Relaxed point defects in TiCd2O4 (Pbam)

Each is one defect in a periodic cell, named by the atoms that it adds and removes. Nearby atoms may have rearranged, and its site needn't be the most stable one. Unless it was free, the lattice is the bulk crystal's, which may come from another functional.

One Cd vacancy (Cd23O48Ti12), relaxed in r2SCAN:
83
Lattice="5.469 0 9.1855 0 0 18.3711 -5.469 -9.9634 0" pbc="T T T"
Ti -5.428 -9.924 2.93
Ti -2.545 -5.097 3.132
O 0.734 -1.844 3.09
O -3.306 -6.81 3.185
O -4.229 -9.568 4.596
Cd -2.412 -8.276 4.638
O -1.418 -5.359 4.596
Cd -0.316 -3.193 4.594
O -3.435 -6.799 6.106
O 0.768 -1.82 6.154
Cd -2.441 -8.215 7.645
O 1.557 -4.519 7.65
Cd -0.288 -3.237 7.643
Cd 2.43 -1.702 7.634
O -4.262 -9.49 7.718
O -1.538 -5.399 7.691
Cd 0.286 -6.657 7.848
O -0.714 -8.197 9.103
O -3.514 -6.786 9.173
Ti -2.685 -4.995 9.187
O 3.427 -3.071 9.209
O 0.716 -1.822 9.206
O 1.508 -6.092 9.813
O 1.458 -4.835 10.594
O -4.244 -9.463 10.713
Cd -2.226 -7.954 10.704
O -1.605 -5.433 10.709
Cd -0.288 -3.271 10.709
Cd 2.439 -1.616 10.733
O 4.3 -0.438 10.702
O 3.38 -3.176 12.177
O 0.712 -1.85 12.213
O -0.76 -8.246 12.328
O -3.484 -6.801 12.288
Cd 0.305 -6.722 13.565
Cd 2.424 -1.795 13.747
O -4.229 -9.556 13.784
Cd -2.46 -8.223 13.785
O -1.527 -5.452 13.804
O 1.545 -4.568 13.775
Cd -0.279 -3.251 13.764
O 4.255 -0.509 13.832
Ti 0 -0.012 15.188
Ti 5.452 -0.017 15.166
O -0.703 -8.152 15.27
Ti 2.621 -4.961 15.339
O 3.478 -3.176 15.317
O 0.751 -1.833 15.29
O -3.488 -6.814 15.467
Cd -2.42 -8.315 16.764
Cd 0.294 -6.798 16.794
O 1.492 -4.544 16.809
Cd -0.275 -3.168 16.83
Cd 2.444 -1.76 16.835
O 4.26 -0.453 16.847
O -4.201 -9.565 16.87
O -1.489 -5.461 16.905
Ti -2.606 -4.834 18.231
Ti 5.45 -0.02 18.28
O -0.925 -8.136 18.392
O 3.462 -3.165 18.387
O 0.74 -1.856 18.378
O -4.196 -9.555 19.902
Cd -2.594 -8.046 19.9
Cd 0.287 -6.796 19.895
O -1.484 -5.401 19.884
O 1.481 -4.547 19.932
Cd -0.3 -3.196 19.926
Cd 2.443 -1.738 19.9
O 4.269 -0.448 19.91
Ti 0.005 -9.926 21.283
Ti 2.702 -4.982 21.331
O -0.729 -8.158 21.447
O 3.473 -3.19 21.445
Cd 0.309 -6.779 23.035
O 1.501 -4.561 23.011
Cd 2.452 -1.771 22.956
O 4.246 -0.443 22.988
Ti 2.716 -4.974 24.376
O -0.693 -8.157 24.539
O 3.497 -3.198 24.519
O 4.281 -0.492 26.007
Ti -0.012 -9.951 27.451
